Relaxed surfaces of HgGa2S4 (I-4)

Miller indices refer to the conventional cell with roughly a = 5.5 Å, c = 10.2 Å. A slab's termination, or an adsorbate's site, needn't be the most stable one. Unless it was free, the lattice is the bulk crystal's, which may come from another functional.

A (110) slab (16 Ga, 8 Hg and 32 S atoms), relaxed in r2SCAN+rVV10 with the first 22 atoms held:
56
Lattice="7.8386 0 0 0 10.1975 0 0 0 29.8172" pbc="T T F"
Ga 0 0 12.949
Hg 3.919 0 12.949
S 6.043 1.407 12.937
Hg 0 5.099 12.949
Ga 3.919 5.099 12.949
S 2.124 6.506 12.937
S 1.795 1.407 12.96
S 5.714 6.506 12.96
S 3.908 3.691 14.744
S 7.827 8.79 14.744
Ga 5.879 2.549 14.909
Ga 1.96 7.648 14.909
S 0.011 3.691 15.073
S 3.931 8.79 15.073
Hg 0 0 16.868
Ga 3.919 0 16.868
S 2.124 1.407 16.857
S 5.714 1.407 16.88
Ga 0 5.099 16.868
Hg 3.919 5.099 16.868
S 1.795 6.506 16.88
S 6.043 6.506 16.857
S 6.804 3.826 7.388
S 2.545 8.748 7.385
S 5.356 0.945 8.058
S 2.227 5.239 8.728
Ga 3.573 10.128 8.828
Ga 7.795 5.094 8.907
Ga 2.799 7.289 8.925
Hg 5.065 3.655 9.037
S 6.187 6.725 8.979
S 1.882 1.495 9.052
Hg 7.399 0.499 9.189
S 3.801 8.658 10.689
S 7.729 3.727 10.882
Ga 1.861 2.617 11
Ga 5.928 7.62 10.959
S 7.796 8.938 11.09
S 3.942 3.531 11.249
S 3.897 8.629 18.568
S 0.043 3.839 18.727
Ga 5.977 7.716 18.817
Ga 1.91 2.522 18.858
S 0.109 8.826 18.935
S 4.038 3.559 19.128
Hg 0.44 5.598 20.628
S 1.652 1.626 20.838
S 5.957 6.594 20.765
Hg 2.773 8.754 20.78
Ga 5.039 2.19 20.892
Ga 0.044 10.193 20.91
Ga 4.266 5.029 20.989
S 5.612 0.14 21.089
S 2.482 6.044 21.76
S 5.294 3.649 22.432
S 1.034 8.924 22.429

A (110) slab (24 Ga, 12 Hg and 48 S atoms), relaxed in r2SCAN+rVV10 with the first 26 atoms held:
84
Lattice="7.8386 0 0 0 10.1975 0 0 0 37.6558" pbc="T T F"
S 0.011 3.691 15.073
S 3.931 8.79 15.073
Hg 0 0 16.868
Ga 3.919 0 16.868
S 2.124 1.407 16.857
S 5.714 1.407 16.88
Ga 0 5.099 16.868
Hg 3.919 5.099 16.868
S 1.795 6.506 16.88
S 6.043 6.506 16.857
S 7.827 3.691 18.663
S 3.908 8.79 18.663
Ga 1.96 2.549 18.828
Ga 5.879 7.648 18.828
S 3.931 3.691 18.992
S 0.011 8.79 18.992
Ga 0 0 20.788
Hg 3.919 0 20.788
S 1.795 1.407 20.799
S 6.043 1.407 20.776
Hg 0 5.099 20.788
Ga 3.919 5.099 20.788
S 2.124 6.506 20.776
S 5.714 6.506 20.799
S 3.908 3.691 22.583
S 7.827 8.79 22.583
S 6.82 3.851 7.418
S 2.384 8.826 7.448
S 5.314 0.946 7.996
Ga 3.52 10.19 8.827
Ga 7.747 5.162 8.947
S 2.172 5.347 8.89
Hg 5.051 3.655 9.026
S 6.118 6.76 8.958
Ga 2.661 7.424 9.046
Hg 7.395 0.624 9.106
S 1.861 1.604 9.051
S 3.753 8.762 10.712
S 7.663 3.775 10.928
Ga 5.891 7.73 10.901
Ga 1.814 2.707 11.009
S 7.779 9.004 11.042
S 3.943 3.521 11.244
Ga 3.974 5.149 12.88
S 2.119 6.499 12.918
S 5.685 6.639 12.921
S 5.999 1.35 12.964
S 1.695 1.48 12.978
Hg 7.772 5.177 12.993
Ga 7.824 10.173 12.958
Hg 3.779 0.19 13.117
S 3.933 3.752 14.707
S 0.002 8.772 14.749
Ga 5.873 2.565 14.908
Ga 1.969 7.627 14.898
Ga 1.966 7.664 22.748
Ga 5.87 2.528 22.758
S 7.837 3.673 22.907
S 3.905 8.85 22.948
Hg 4.06 5.289 24.539
Hg 0.066 0.078 24.663
S 5.72 1.4 24.738
S 2.154 1.54 24.735
Ga 0.014 5.074 24.698
S 1.84 6.449 24.692
S 6.144 6.579 24.678
Ga 3.864 0.05 24.776
S 3.896 8.62 26.412
S 0.06 3.905 26.613
Ga 6.025 7.805 26.647
S 0.175 8.874 26.728
Ga 1.948 2.631 26.755
S 4.085 3.663 26.944
Ga 5.177 2.325 28.61
Hg 0.443 5.723 28.55
S 5.978 6.703 28.605
Hg 2.788 8.754 28.629
Ga 0.092 0.063 28.708
S 1.72 1.661 28.698
S 5.667 0.248 28.766
Ga 4.318 5.091 28.829
S 2.525 6.044 29.66
S 5.454 3.727 30.208
S 1.019 8.95 30.238
